Relaxed point defects in KScO2 (P63/mmc)

Each is one defect in a periodic cell, named by the atoms that it adds and removes. Nearby atoms may have rearranged, and its site needn't be the most stable one. Unless it was free, the lattice is the bulk crystal's, which may come from another functional.

One O vacancy (K18O35Sc18, charge +2), loosely relaxed in r2SCAN:
71
Lattice="9.6323 0 0 4.8161 8.3418 0 0 0 12.2097" pbc="T T T"
Sc 1.609 2.781 0
Sc 8.028 2.78 0
Sc 9.635 5.566 0
Sc 4.818 8.34 -0.001
Sc 8.034 8.338 0
Sc 11.236 8.338 0
O 1.604 0.929 1.084
O 4.819 0.924 1.087
O 8.034 0.929 1.084
O 3.208 3.704 1.083
O 6.431 3.704 1.084
O 9.635 3.703 1.084
O 4.819 6.495 1.084
O 8.031 6.488 1.089
O 11.239 6.488 1.089
K 3.222 1.833 3.007
K 6.414 1.833 3.007
K 9.635 1.855 3.028
K 4.819 4.633 3.006
K 8.04 4.647 3.009
K 11.229 4.647 3.007
K 6.444 7.415 3.008
K 9.635 7.413 3.047
K 12.826 7.415 3.008
O 3.239 3.721 4.976
O 6.4 3.72 4.981
O 4.82 6.458 4.983
O 4.818 0.93 5.056
O 1.546 0.964 5.113
O 8.089 0.962 5.112
O 9.637 3.633 5.114
O 8.029 6.486 5.056
O 11.243 6.484 5.057
Sc 1.77 2.873 5.962
Sc 7.872 2.87 5.963
Sc 4.818 8.161 5.962
Sc 4.816 2.768 6.13
Sc 6.44 5.565 6.133
Sc 9.635 5.564 6.124
Sc 12.832 5.564 6.132
Sc 8.037 8.339 6.122
Sc 11.233 8.337 6.121
O 3.18 1.886 7.179
O 6.459 1.886 7.175
O 4.82 4.634 7.161
O 8.02 4.588 7.177
O 11.252 4.587 7.179
O 6.379 7.427 7.174
O 9.635 7.414 7.2
O 12.891 7.426 7.174
K 1.64 0.908 9.223
K 4.819 0.934 9.184
K 7.996 0.908 9.223
K 3.227 3.714 9.186
K 6.412 3.714 9.185
K 9.635 3.746 9.223
K 4.819 6.47 9.185
K 8.025 6.485 9.185
K 11.246 6.484 9.184
O 3.211 1.849 11.114
O 6.426 1.849 11.113
O 9.634 1.854 11.077
O 4.818 4.634 11.126
O 8.033 4.634 11.113
O 11.236 4.634 11.113
O 6.425 7.417 11.113
O 9.634 7.415 11.116
O 12.843 7.417 11.112
Sc 4.82 2.78 12.202
Sc 3.213 5.562 12.202
Sc 6.425 5.561 12.203

One O vacancy (K18O35Sc18, charge +1, atomic moments summing to 0.5 μB), relaxed in r2SCAN:
71
Lattice="9.6323 0 0 4.8161 8.3418 0 0 0 12.2097" pbc="T T T"
Sc 1.609 2.78 -0.001
O 1.607 0.927 1.084
O 4.819 0.924 1.084
O 8.031 0.927 1.083
O 3.211 3.705 1.086
O 6.428 3.705 1.085
O 9.635 3.705 1.083
O 4.819 6.491 1.085
O 8.031 6.488 1.085
O 11.239 6.488 1.085
K 3.218 1.839 3.023
K 6.419 1.839 3.023
K 9.635 1.853 3.036
K 4.82 4.634 3.022
K 8.038 4.641 3.023
K 11.232 4.641 3.022
K 6.437 7.415 3.023
K 9.634 7.412 3.045
K 12.832 7.415 3.023
O 4.819 0.927 5.033
O 3.22 3.709 5
O 6.416 3.707 4.997
O 4.816 6.479 4.997
O 8.028 6.486 5.032
O 11.242 6.486 5.033
O 1.572 0.948 5.067
O 8.065 0.946 5.066
O 9.636 3.664 5.068
Sc 1.704 2.836 6.021
Sc 7.935 2.836 6.02
Sc 4.82 8.23 6.02
Sc 4.82 2.77 6.119
Sc 6.434 5.567 6.122
Sc 9.637 5.565 6.111
Sc 12.839 5.566 6.119
Sc 8.034 8.34 6.111
Sc 11.239 8.34 6.111
O 3.204 1.866 7.182
O 6.435 1.867 7.182
O 4.82 4.634 7.17
O 8.02 4.618 7.178
O 11.249 4.619 7.181
O 6.406 7.414 7.178
O 9.635 7.414 7.192
O 12.864 7.416 7.181
K 1.631 0.915 9.197
K 4.819 0.93 9.172
K 8.007 0.915 9.197
K 3.219 3.71 9.172
K 6.418 3.709 9.172
K 9.635 3.735 9.197
K 4.818 6.48 9.172
K 8.027 6.486 9.174
K 11.245 6.486 9.172
O 3.213 1.852 11.12
O 6.423 1.852 11.12
O 9.635 1.853 11.106
O 4.818 4.633 11.125
O 8.029 4.634 11.12
O 11.239 4.634 11.12
O 6.424 7.414 11.12
O 9.634 7.414 11.119
O 12.844 7.414 11.12
Sc 4.819 2.78 12.206
Sc 8.029 2.78 12.208
Sc 3.214 5.56 12.206
Sc 6.424 5.56 12.206
Sc 9.635 5.563 12.208
Sc 4.819 8.34 12.208
Sc 8.032 8.34 12.208
Sc 11.238 8.34 12.208

One Sc vacancy (K18O36Sc17, charge -3), loosely relaxed in r2SCAN:
71
Lattice="9.6323 0 0 4.8161 8.3418 0 0 0 12.2097" pbc="T T T"
Sc 6.499 0.003 -0.001
Sc 1.568 2.712 0
Sc 8.065 2.714 0
Sc 4.818 2.782 0.013
Sc 7.951 8.339 0
O 4.815 0.946 1.077
O 3.226 3.697 1.077
O 6.404 3.699 1.079
O 9.631 3.709 1.144
O 8.026 6.489 1.144
O 11.24 6.489 1.143
O 1.809 1.044 1.19
O 7.819 1.048 1.192
O 4.817 6.249 1.191
K 9.631 1.781 2.921
K 6.357 7.451 2.922
K 12.904 7.45 2.924
K 3.264 1.884 3.039
K 6.365 1.885 3.041
K 4.814 4.572 3.04
K 7.999 4.619 2.997
K 11.264 4.618 2.995
K 9.632 7.446 2.995
O 1.607 0.929 5.028
O 8.025 0.929 5.029
O 3.217 3.703 5.049
O 6.413 3.704 5.05
O 9.632 3.698 5.005
O 4.816 6.486 5.029
O 8.019 6.493 5.005
O 11.244 6.492 5.005
O 4.815 0.936 5.05
Sc 0.001 0.001 6.104
Sc 3.204 0.001 6.104
Sc 6.428 0.001 6.103
Sc 1.603 2.776 6.105
Sc 4.816 2.782 6.144
Sc 8.03 2.777 6.103
Sc 3.214 5.566 6.103
Sc 6.419 5.567 6.104
Sc 9.632 5.561 6.064
O 3.204 1.85 7.203
O 6.43 1.85 7.202
O 9.632 1.857 7.179
O 4.816 4.645 7.202
O 8.033 4.639 7.158
O 11.231 4.64 7.158
O 6.424 7.414 7.18
O 9.633 7.408 7.156
O 12.841 7.415 7.178
K 4.816 0.897 9.211
K 3.184 3.724 9.21
K 6.449 3.724 9.211
K 9.633 3.772 9.167
K 8.083 6.457 9.167
K 11.184 6.459 9.167
K 1.543 0.892 9.284
K 8.091 0.892 9.285
K 4.817 6.561 9.285
O 9.631 2.095 11.017
O 6.628 7.294 11.017
O 12.639 7.298 11.019
O 3.209 1.854 11.065
O 6.42 1.854 11.062
O 4.815 4.635 11.062
O 8.044 4.643 11.13
O 11.222 4.646 11.13
O 9.633 7.398 11.13
Sc 3.25 5.628 12.208
Sc 6.381 5.629 12.208
Sc 9.634 5.561 12.193

One Sc vacancy (K18O36Sc17, charge -2, atomic moments summing to 0.8 μB), loosely relaxed in r2SCAN:
71
Lattice="9.6323 0 0 4.8161 8.3418 0 0 0 12.2097" pbc="T T T"
Sc 6.47 0.009 0.012
Sc 4.812 2.778 0.01
Sc 3.25 5.599 0.027
Sc 6.389 5.603 0.013
O 4.803 0.939 1.082
O 3.211 3.684 1.081
O 6.41 3.693 1.083
O 9.632 3.714 1.121
O 8.031 6.489 1.126
O 11.24 6.492 1.131
O 1.793 1.033 1.166
O 7.822 1.047 1.182
O 4.819 6.25 1.189
K 9.627 1.801 2.945
K 6.369 7.437 2.948
K 12.898 7.444 2.947
K 8.005 4.622 3.013
K 11.257 4.623 3.012
K 9.632 7.436 3.015
K 3.251 1.877 3.063
K 6.363 1.882 3.065
K 4.811 4.566 3.062
O 1.605 0.928 5.021
O 4.813 0.935 5.046
O 8.026 0.929 5.023
O 3.215 3.702 5.045
O 6.414 3.704 5.046
O 9.632 3.698 5.002
O 4.816 6.486 5.024
O 8.018 6.494 5.003
O 11.245 6.493 5.004
Sc 0.001 0 6.104
Sc 3.204 0.001 6.105
Sc 6.428 0.002 6.103
Sc 1.602 2.776 6.105
Sc 4.816 2.782 6.144
Sc 8.029 2.777 6.104
Sc 3.214 5.566 6.103
Sc 6.419 5.566 6.104
Sc 9.632 5.561 6.065
O 3.203 1.85 7.205
O 6.43 1.85 7.205
O 9.632 1.857 7.183
O 4.816 4.644 7.206
O 8.033 4.639 7.162
O 11.232 4.641 7.162
O 6.423 7.414 7.185
O 9.634 7.408 7.161
O 12.843 7.416 7.185
K 9.637 3.777 9.144
K 8.084 6.46 9.142
K 11.196 6.466 9.144
K 4.816 0.906 9.192
K 3.192 3.72 9.194
K 6.443 3.721 9.196
K 1.55 0.898 9.26
K 8.079 0.906 9.26
K 4.821 6.542 9.262
O 9.629 2.093 11.018
O 6.625 7.295 11.024
O 12.656 7.309 11.04
O 3.209 1.851 11.077
O 6.416 1.853 11.081
O 4.814 4.63 11.085
O 8.039 4.65 11.124
O 11.237 4.659 11.126
O 9.645 7.404 11.123
Sc 8.058 2.74 12.195
Sc 11.198 2.746 12.179
Sc 9.637 5.566 12.197
Sc 7.98 8.33 12.191

One interstitial O atom (K18O37Sc18, charge -2), loosely relaxed in r2SCAN:
73
Lattice="9.6323 0 0 4.8161 8.3418 0 0 0 12.2097" pbc="T T T"
Sc 14.445 8.34 0.465
O 1.832 1.057 0.974
O 7.798 1.058 0.97
O 4.816 6.223 0.967
O 11.202 6.468 1.05
O 4.816 0.927 1.063
O 3.213 3.706 1.061
O 6.42 3.707 1.061
O 9.63 3.749 1.051
O 8.063 6.465 1.051
O 14.445 8.338 2.341
K 3.185 1.839 3.012
K 6.454 1.836 3.012
K 8.02 4.63 3.011
K 11.244 4.631 3.01
K 4.817 4.672 3.013
K 9.633 7.422 3.011
K 9.639 2.117 3.129
K 6.654 7.288 3.129
K 12.61 7.282 3.131
O 4.816 0.919 5.02
O 3.204 3.711 5.02
O 6.427 3.711 5.019
O 1.637 0.945 5.07
O 7.997 0.946 5.071
O 9.632 3.75 5.096
O 4.817 6.452 5.071
O 8.064 6.466 5.097
O 11.201 6.467 5.099
Sc 0.001 0 6.047
Sc 3.211 0.004 6.134
Sc 6.422 0.006 6.134
Sc 1.61 2.779 6.134
Sc 4.817 2.781 6.086
Sc 8.023 2.78 6.134
Sc 3.215 5.558 6.134
Sc 6.419 5.557 6.134
Sc 9.632 5.559 6.156
O 9.632 1.847 7.195
O 3.222 1.86 7.197
O 6.411 1.861 7.198
O 4.817 4.621 7.198
O 8.01 4.625 7.23
O 11.256 4.624 7.229
O 6.416 7.418 7.195
O 9.633 7.436 7.228
O 12.85 7.419 7.195
K 4.815 0.935 9.144
K 3.218 3.702 9.144
K 6.415 3.704 9.144
K 1.565 0.904 9.216
K 8.067 0.905 9.216
K 9.633 3.692 9.166
K 4.817 6.533 9.217
K 8.015 6.496 9.167
K 11.251 6.496 9.165
O 3.244 1.873 11.022
O 6.383 1.875 11.018
O 4.815 4.589 11.021
O 8.033 4.636 11.043
O 11.232 4.635 11.044
O 9.632 7.409 11.046
O 9.631 1.889 11.14
O 6.452 7.397 11.14
O 12.812 7.397 11.137
Sc 3.212 0.005 12.153
Sc 6.419 0.005 12.151
Sc 1.61 2.778 12.154
Sc 4.817 2.778 12.168
Sc 8.019 2.778 12.153
Sc 3.211 5.557 12.151
Sc 6.419 5.555 12.152
Sc 9.632 5.559 12.16

One interstitial O atom (K18O37Sc18, charge -1, atomic moments summing to 0.9 μB), loosely relaxed in r2SCAN:
73
Lattice="9.6323 0 0 4.8161 8.3418 0 0 0 12.2097" pbc="T T T"
Sc 14.43 8.331 0.141
O 1.818 1.045 1
O 7.804 0.992 1.02
O 4.764 6.264 1.018
O 4.793 0.913 1.06
O 3.188 3.693 1.06
O 6.4 3.693 1.081
O 9.617 3.726 1.058
O 8.035 6.464 1.058
O 11.204 6.468 1.061
O 0.296 0.176 2.062
K 3.142 1.814 3.04
K 6.384 1.845 3.03
K 4.79 4.606 3.029
K 8.028 4.636 3.031
K 11.26 4.656 3.03
K 9.662 7.423 3.029
K 12.836 7.411 3.047
K 9.526 2.145 3.18
K 6.619 7.18 3.177
O 4.817 0.928 5.024
O 8.021 0.951 5.049
O 3.212 3.709 5.024
O 6.44 3.718 5.022
O 4.833 6.471 5.048
O 11.245 6.493 5.04
O 1.623 0.939 5.063
O 9.647 3.765 5.101
O 8.083 6.474 5.1
Sc 0.013 0.008 6.085
Sc 3.223 0.01 6.134
Sc 6.435 0.008 6.115
Sc 1.621 2.788 6.135
Sc 4.823 2.785 6.099
Sc 8.03 2.794 6.144
Sc 3.224 5.569 6.115
Sc 6.433 5.559 6.144
Sc 9.655 5.575 6.154
O 3.227 1.863 7.205
O 6.425 1.865 7.196
O 9.638 1.855 7.206
O 4.827 4.632 7.195
O 8.027 4.635 7.235
O 11.268 4.64 7.225
O 6.425 7.42 7.206
O 9.652 7.439 7.224
O 12.855 7.422 7.194
K 4.814 0.933 9.147
K 3.216 3.702 9.147
K 1.578 0.911 9.193
K 8.034 0.913 9.186
K 6.409 3.7 9.16
K 9.62 3.691 9.171
K 4.808 6.5 9.185
K 8.007 6.486 9.171
K 11.245 6.492 9.165
O 3.213 1.854 11.05
O 6.378 1.859 11.056
O 4.8 4.593 11.056
O 8.005 4.619 11.085
O 11.207 4.617 11.069
O 9.605 7.395 11.068
O 12.824 7.402 11.132
O 9.607 1.836 11.153
O 6.394 7.4 11.153
Sc 4.786 2.761 12.178
Sc 7.982 2.758 12.19
Sc 11.224 2.794 12.169
Sc 6.383 5.53 12.188
Sc 9.606 5.545 12.181
Sc 12.826 5.541 12.175
Sc 8.034 8.32 12.167
Sc 11.214 8.335 12.174

One interstitial K atom (K19O36Sc18, charge +1), loosely relaxed in r2SCAN:
73
Lattice="9.6323 0 0 4.8161 8.3418 0 0 0 12.2097" pbc="T T T"
O 9.631 3.738 1.038
O 8.05 6.473 1.037
O 11.215 6.476 1.038
O 1.615 0.932 1.059
O 4.817 0.918 1.073
O 8.017 0.934 1.06
O 3.203 3.713 1.074
O 6.431 3.713 1.074
O 4.817 6.479 1.059
K 9.631 0.004 2.73
K 3.221 1.86 3.026
K 6.409 1.859 3.027
K 4.817 4.622 3.027
K 7.992 4.619 3.016
K 11.268 4.613 3.016
K 9.634 7.453 3.016
K 9.623 2.413 3.172
K 6.913 7.138 3.174
K 12.36 7.129 3.173
O 1.599 0.925 4.939
O 8.032 0.923 4.94
O 4.817 6.496 4.939
O 4.815 0.913 5
O 3.198 3.716 4.999
O 6.433 3.715 4.999
O 9.632 3.783 5.119
O 8.093 6.451 5.12
O 11.174 6.452 5.119
Sc 0.001 0.001 6.059
Sc 3.223 0.007 6.128
Sc 6.41 0.007 6.128
Sc 1.617 2.789 6.127
Sc 4.816 2.782 6.073
Sc 8.015 2.791 6.129
Sc 3.21 5.549 6.129
Sc 6.424 5.548 6.129
Sc 9.633 5.562 6.195
O 9.632 1.842 7.159
O 3.214 1.856 7.166
O 6.419 1.857 7.166
O 4.816 4.632 7.166
O 7.989 4.613 7.236
O 11.278 4.612 7.235
O 6.41 7.422 7.159
O 12.855 7.422 7.159
O 9.632 7.461 7.235
K 1.618 0.935 9.118
K 8.015 0.934 9.119
K 4.816 6.475 9.118
K 4.816 0.952 9.158
K 3.231 3.696 9.158
K 6.401 3.697 9.158
K 9.633 3.696 9.16
K 8.015 6.496 9.16
K 11.249 6.496 9.159
O 3.213 1.856 11.115
O 6.417 1.857 11.113
O 9.632 1.85 11.086
O 4.814 4.63 11.113
O 8.014 4.628 11.096
O 11.25 4.627 11.094
O 6.416 7.418 11.089
O 9.632 7.431 11.094
O 12.847 7.417 11.086
Sc 9.63 0.003 12.061
Sc 3.217 0.008 12.18
Sc 6.418 0.007 12.179
Sc 1.614 2.783 12.182
Sc 4.818 2.782 12.196
Sc 8.019 2.782 12.179
Sc 3.214 5.553 12.181
Sc 6.417 5.554 12.18
Sc 9.635 5.564 12.152

One interstitial Sc atom (K18O36Sc19, charge +3), loosely relaxed in r2SCAN:
73
Lattice="9.6323 0 0 4.8161 8.3418 0 0 0 12.2097" pbc="T T T"
Sc 6.418 0.144 0.03
Sc 4.834 2.91 0.011
Sc 8.009 2.911 0.012
Sc 9.68 5.68 0.001
O 1.607 1.112 1.033
O 3.165 3.829 1.021
O 9.674 3.829 1.025
O 4.799 1.056 1.057
O 8.041 1.056 1.057
O 6.42 3.857 1.141
O 11.236 6.6 1.098
O 4.983 6.817 1.292
O 7.864 6.813 1.286
Sc 6.427 7.93 2.182
K 4.49 4.399 3.036
K 8.344 4.387 3.039
K 3.266 1.902 3.096
K 6.42 1.883 3.073
K 9.584 1.891 3.1
K 11.235 4.7 3.11
K 9.663 7.455 3.117
K 12.81 7.454 3.116
K 6.422 5.965 3.601
O 1.617 0.209 4.13
O 4.825 0.918 5.012
O 8.016 0.917 5.015
O 6.417 3.733 5.033
O 3.155 3.671 5.086
O 9.683 3.67 5.089
O 4.683 6.368 5.133
O 8.16 6.368 5.136
O 11.237 6.457 5.096
Sc 4.759 8.227 6.044
Sc 8.076 8.232 6.039
Sc 6.417 -0.001 6.112
Sc 4.803 2.737 6.122
Sc 8.034 2.74 6.122
Sc 11.237 2.902 6.25
Sc 9.651 5.541 6.178
Sc 12.823 5.542 6.176
Sc 6.419 5.456 6.325
O 3.156 1.769 7.092
O 9.682 1.766 7.089
O 6.42 7.425 7.109
O 6.419 1.849 7.19
O 9.614 7.435 7.2
O 12.857 7.435 7.203
O 4.821 4.577 7.282
O 8.019 4.577 7.284
O 11.239 4.598 7.319
K 1.605 0.963 9.062
K 4.813 1.002 9.101
K 8.026 1.004 9.103
K 6.419 3.736 9.222
K 3.239 3.773 9.196
K 9.604 3.772 9.195
K 4.818 6.557 9.164
K 8.023 6.556 9.161
K 11.235 6.592 9.156
O 3.22 1.992 11.091
O 9.618 1.991 11.089
O 11.234 4.808 11.127
O 6.419 7.547 11.139
O 9.631 7.514 11.136
O 12.841 7.516 11.138
O 6.421 1.98 11.156
O 4.819 4.821 11.212
O 8.019 4.82 11.209
Sc 3.297 0.184 12.03
Sc 9.545 0.186 12.031
Sc 11.233 2.948 12.155
Sc 6.422 5.675 12.203
Sc 12.786 5.678 12.206

One interstitial Sc atom (K18O36Sc19, charge +2, atomic moments summing to 0.8 μB), loosely relaxed in r2SCAN:
73
Lattice="9.6323 0 0 4.8161 8.3418 0 0 0 12.2097" pbc="T T T"
Sc 6.418 0.123 0.025
Sc 6.424 5.692 0.043
Sc 12.842 5.678 0.026
O 1.655 1.126 1.05
O 3.18 3.806 1.03
O 9.681 3.81 1.03
O 4.813 1.048 1.062
O 8.021 1.053 1.062
O 6.431 3.83 1.144
O 11.233 6.585 1.099
O 7.855 6.76 1.24
O 4.931 6.681 1.252
Sc 6.362 8.061 2.345
K 4.512 4.392 3.019
K 8.373 4.421 3.012
K 3.275 1.881 3.097
K 6.419 1.88 3.059
K 9.553 1.93 3.082
K 11.256 4.709 3.091
K 9.637 7.457 3.084
K 12.794 7.465 3.091
K 6.44 5.971 3.554
O 1.537 0.363 4.393
O 4.82 0.927 5.014
O 8.006 0.934 5.008
O 6.423 3.746 5.016
O 3.165 3.674 5.069
O 9.672 3.687 5.073
O 4.705 6.372 5.097
O 8.135 6.382 5.122
O 11.232 6.464 5.079
Sc 4.803 8.262 5.989
Sc 8.056 8.251 6.03
Sc 4.804 2.747 6.114
Sc 8.032 2.747 6.114
Sc 11.242 8.339 6.111
Sc 11.235 2.894 6.206
Sc 9.645 5.555 6.164
Sc 12.83 5.562 6.158
Sc 6.418 5.474 6.311
O 3.157 1.788 7.094
O 9.682 1.786 7.085
O 6.418 7.42 7.121
O 6.418 1.86 7.182
O 9.616 7.436 7.194
O 12.854 7.431 7.182
O 4.817 4.588 7.262
O 8.022 4.588 7.267
O 11.238 4.603 7.282
K 1.599 0.961 9.088
K 4.81 0.989 9.11
K 8.04 0.986 9.11
K 6.421 3.745 9.219
K 3.237 3.767 9.189
K 9.615 3.76 9.189
K 4.814 6.565 9.175
K 8.019 6.554 9.172
K 11.241 6.577 9.163
O 3.228 1.964 11.087
O 6.426 1.96 11.137
O 9.621 1.968 11.108
O 11.243 4.791 11.127
O 6.41 7.542 11.144
O 9.627 7.503 11.137
O 4.825 4.786 11.189
O 8.025 4.787 11.191
O 12.844 7.508 11.152
Sc 3.273 0.142 12.091
Sc 9.559 0.153 12.106
Sc 11.251 2.936 12.146
Sc 4.835 2.897 12.207
Sc 8.013 2.904 12.208
Sc 9.672 5.667 12.207

O in place of one K atom (K17O37Sc18, charge +1), loosely relaxed in r2SCAN:
72
Lattice="9.6323 0 0 4.8161 8.3418 0 0 0 12.2097" pbc="T T T"
Sc 6.384 0.016 0.004
Sc 4.789 2.799 0.018
Sc 7.991 2.798 0.013
Sc 6.39 5.575 0.018
Sc 9.596 5.581 0.003
Sc 12.822 5.573 0.028
O 7.949 0.929 1.003
O 9.584 3.772 1.003
O 4.777 0.924 1.083
O 3.173 3.725 1.078
O 6.39 3.724 1.091
O 4.781 6.51 1.08
O 8.011 6.52 1.082
O 11.212 6.503 1.066
O 1.505 0.981 1.201
O 10.44 1.401 2.353
K 3.257 1.872 3.119
K 6.559 1.855 3.071
K 8.091 4.52 3.068
K 11.149 4.462 3.062
K 4.784 4.651 3.069
K 6.43 7.375 3.115
K 9.669 7.393 3.069
K 12.943 7.569 3.064
O 4.831 0.919 5.039
O 3.21 3.711 5.045
O 6.418 3.711 5.027
O 4.821 6.491 5.045
O 8.042 6.478 5.041
O 11.244 6.484 5.038
O 1.638 0.917 5.066
O 8.013 0.922 5.093
O 9.624 3.727 5.093
Sc 6.433 0.003 6.119
Sc 9.609 0.007 6.098
Sc 4.832 2.786 6.108
Sc 8.033 2.778 6.097
Sc 11.224 2.798 6.099
Sc 6.423 5.549 6.113
Sc 9.641 5.553 6.121
Sc 12.84 5.565 6.108
Sc 8.055 8.325 6.125
O 3.202 1.847 7.188
O 6.406 1.86 7.211
O 9.637 1.855 7.197
O 4.821 4.631 7.2
O 8.017 4.639 7.212
O 11.244 4.635 7.215
O 6.431 7.42 7.19
O 9.626 7.419 7.217
O 12.849 7.411 7.213
K 8.011 0.944 9.148
K 1.588 0.935 9.167
K 4.793 0.954 9.153
K 3.213 3.711 9.153
K 6.405 3.715 9.164
K 9.612 3.709 9.151
K 4.816 6.486 9.151
K 7.992 6.488 9.153
K 11.229 6.497 9.151
O 6.373 1.872 11.125
O 4.789 4.648 11.141
O 7.985 4.661 11.124
O 11.219 4.654 11.108
O 9.58 7.445 11.102
O 12.814 7.419 11.108
O 9.638 1.845 11.175
O 3.144 1.852 11.176
O 6.39 7.471 11.178
Sc 11.206 2.905 12.181
Sc 8.076 8.312 12.162
Sc 14.322 8.305 12.18

O in place of one K atom (K17O37Sc18, charge -1), loosely relaxed in r2SCAN:
72
Lattice="9.6323 0 0 4.8161 8.3418 0 0 0 12.2097" pbc="T T T"
Sc 1.635 2.79 0.038
Sc 4.84 2.779 0.012
Sc 8.054 2.856 0.013
Sc 3.224 5.575 0.006
Sc 6.421 5.585 0.025
Sc 0.046 0.04 0.116
O 1.787 0.947 1.018
O 9.65 3.785 1.019
O 4.84 0.927 1.069
O 7.804 0.946 1.078
O 3.233 3.721 1.097
O 6.445 3.725 1.097
O 4.823 6.479 1.099
O 8.04 6.493 1.079
O 11.228 6.491 1.076
O 9.052 1.051 1.867
K 9.613 7.424 3.05
K 3.14 1.854 3.067
K 6.563 1.858 3.113
K 8.097 4.548 3.066
K 11.167 4.509 3.063
K 4.837 4.639 3.068
K 12.813 7.415 3.102
K 6.296 7.601 3.055
O 4.819 0.93 5.03
O 3.211 3.711 5.029
O 6.424 3.71 5.037
O 4.81 6.491 5.038
O 8.018 6.493 5.021
O 11.223 6.48 5.037
O 1.624 0.926 5.088
O 8.002 0.908 5.11
O 9.627 3.724 5.085
Sc 3.204 0.003 6.119
Sc 6.42 0.001 6.131
Sc 9.628 0.017 6.098
Sc 4.816 2.78 6.111
Sc 8.039 2.773 6.104
Sc 11.226 2.775 6.096
Sc 6.424 5.569 6.108
Sc 9.626 5.556 6.119
Sc 12.838 5.561 6.116
O 3.219 1.862 7.212
O 6.411 1.861 7.22
O 9.634 1.858 7.221
O 4.816 4.639 7.2
O 8.017 4.641 7.219
O 11.243 4.638 7.213
O 6.423 7.411 7.216
O 9.626 7.413 7.22
O 12.843 7.403 7.22
K 4.82 0.942 9.143
K 11.259 6.479 9.147
K 1.603 0.938 9.176
K 8.045 0.931 9.185
K 3.227 3.72 9.161
K 6.414 3.712 9.161
K 9.645 3.705 9.164
K 4.822 6.503 9.179
K 8.016 6.491 9.159
O 3.246 1.883 11.094
O 6.436 1.86 11.124
O 4.831 4.648 11.134
O 8.021 4.634 11.111
O 11.266 4.644 11.11
O 6.419 7.43 11.147
O 9.658 7.411 11.068
O 12.853 7.426 11.146
O 9.626 1.852 11.188
Sc 11.176 8.294 12.138
Sc 3.23 0.01 12.191
Sc 9.649 5.563 12.207

O in place of one K atom (K17O37Sc18, charge -3), loosely relaxed in r2SCAN:
72
Lattice="9.6323 0 0 4.8161 8.3418 0 0 0 12.2097" pbc="T T T"
Sc 9.638 0.263 0.752
O 1.879 1.066 0.851
O 7.753 1.061 0.896
O 4.811 0.97 1.039
O 9.637 3.792 0.999
O 3.207 3.762 1.063
O 6.419 3.762 1.067
O 4.812 6.467 1.116
O 8.056 6.515 1.073
O 11.207 6.52 1.075
O 9.674 0.707 2.599
K 2.777 1.805 3.035
K 6.695 1.809 3.036
K 8.115 4.496 3.018
K 11.159 4.548 3.016
K 4.802 4.553 3.022
K 9.616 7.504 3.007
K 6.466 7.308 3.125
K 12.79 7.38 3.123
O 4.805 0.914 5.036
O 3.191 3.692 5.028
O 6.423 3.693 5.024
O 9.63 3.706 5.086
O 4.808 6.442 5.057
O 8.043 6.459 5.056
O 11.21 6.463 5.054
O 1.652 0.887 5.183
O 7.964 0.895 5.164
Sc 9.624 0.001 6.052
Sc 1.59 2.753 6.114
Sc 4.807 2.755 6.084
Sc 8.027 2.753 6.106
Sc 3.204 5.544 6.124
Sc 6.415 5.54 6.127
Sc 9.624 5.534 6.113
Sc 11.226 8.329 6.147
Sc 8.025 8.323 6.152
O 9.623 1.843 7.216
O 3.226 1.859 7.224
O 6.396 1.861 7.219
O 4.811 4.621 7.192
O 8.012 4.615 7.212
O 11.239 4.617 7.212
O 6.415 7.375 7.218
O 9.629 7.391 7.225
O 12.836 7.381 7.214
K 4.82 0.939 9.134
K 3.234 3.761 9.149
K 8.033 6.474 9.144
K 11.23 6.481 9.145
K 1.561 0.922 9.231
K 8.063 0.923 9.232
K 9.625 3.717 9.162
K 6.393 3.753 9.154
K 4.81 6.566 9.231
O 3.275 1.944 10.988
O 6.365 1.938 11.004
O 9.633 7.417 11.016
O 9.627 1.958 11.144
O 4.814 4.7 11.096
O 8.013 4.686 11.065
O 11.245 4.689 11.057
O 6.533 7.373 11.067
O 12.73 7.381 11.075
Sc 3.237 0.02 12.1
Sc 6.396 0.024 12.108
Sc 11.252 2.846 12.14
Sc 4.812 2.814 12.199
Sc 8.012 2.838 12.154
Sc 9.63 5.59 12.175
Sc 6.406 5.651 12.185
Sc 12.853 5.653 12.186

O in place of one K atom (K17O37Sc18, charge -2, atomic moments summing to 0.9 μB), loosely relaxed in r2SCAN:
72
Lattice="9.6323 0 0 4.8161 8.3418 0 0 0 12.2097" pbc="T T T"
Sc 7.997 2.8 0.015
Sc 11.245 2.804 0.014
Sc 6.403 5.604 0
Sc 12.845 5.608 0.002
Sc 9.624 0.147 0.324
O 1.854 0.968 0.971
O 7.765 0.972 0.978
O 9.625 3.779 1.003
O 4.807 0.942 1.054
O 3.208 3.729 1.088
O 6.405 3.73 1.089
O 4.808 6.468 1.113
O 8.041 6.487 1.075
O 11.215 6.491 1.079
O 9.704 0.97 2.224
K 8.099 4.505 3.039
K 11.157 4.521 3.038
K 4.801 4.626 3.047
K 9.631 7.438 3.022
K 3.03 1.836 3.054
K 6.539 1.845 3.05
K 6.424 7.464 3.078
K 12.869 7.517 3.072
O 4.809 0.925 5.03
O 3.2 3.705 5.03
O 6.419 3.707 5.029
O 4.812 6.484 5.04
O 8.031 6.478 5.035
O 11.227 6.482 5.03
O 1.634 0.908 5.128
O 7.99 0.914 5.115
O 9.629 3.722 5.088
Sc 9.629 0.014 6.09
Sc 4.81 2.775 6.103
Sc 8.032 2.77 6.101
Sc 11.221 2.768 6.104
Sc 6.419 5.561 6.115
Sc 9.627 5.551 6.118
Sc 12.836 5.562 6.111
Sc 8.021 8.339 6.134
Sc 11.235 8.341 6.13
O 3.219 1.862 7.218
O 6.405 1.862 7.214
O 9.625 1.855 7.222
O 4.811 4.638 7.194
O 8.014 4.635 7.214
O 11.241 4.636 7.213
O 6.417 7.398 7.22
O 9.631 7.406 7.218
O 12.838 7.401 7.215
K 4.812 0.937 9.14
K 1.573 0.927 9.212
K 8.042 0.928 9.21
K 3.223 3.733 9.16
K 6.399 3.732 9.161
K 9.625 3.703 9.179
K 4.808 6.53 9.212
K 8.006 6.482 9.159
K 11.25 6.483 9.16
O 3.236 1.899 11.046
O 6.378 1.901 11.047
O 9.624 7.401 11.037
O 8 4.646 11.093
O 11.248 4.643 11.094
O 4.807 4.665 11.117
O 6.427 7.412 11.138
O 12.822 7.415 11.139
O 9.622 1.866 11.192
Sc 8.05 8.335 12.139
Sc 11.205 8.341 12.144
Sc 4.804 2.783 12.201
Sc 9.625 5.563 12.189
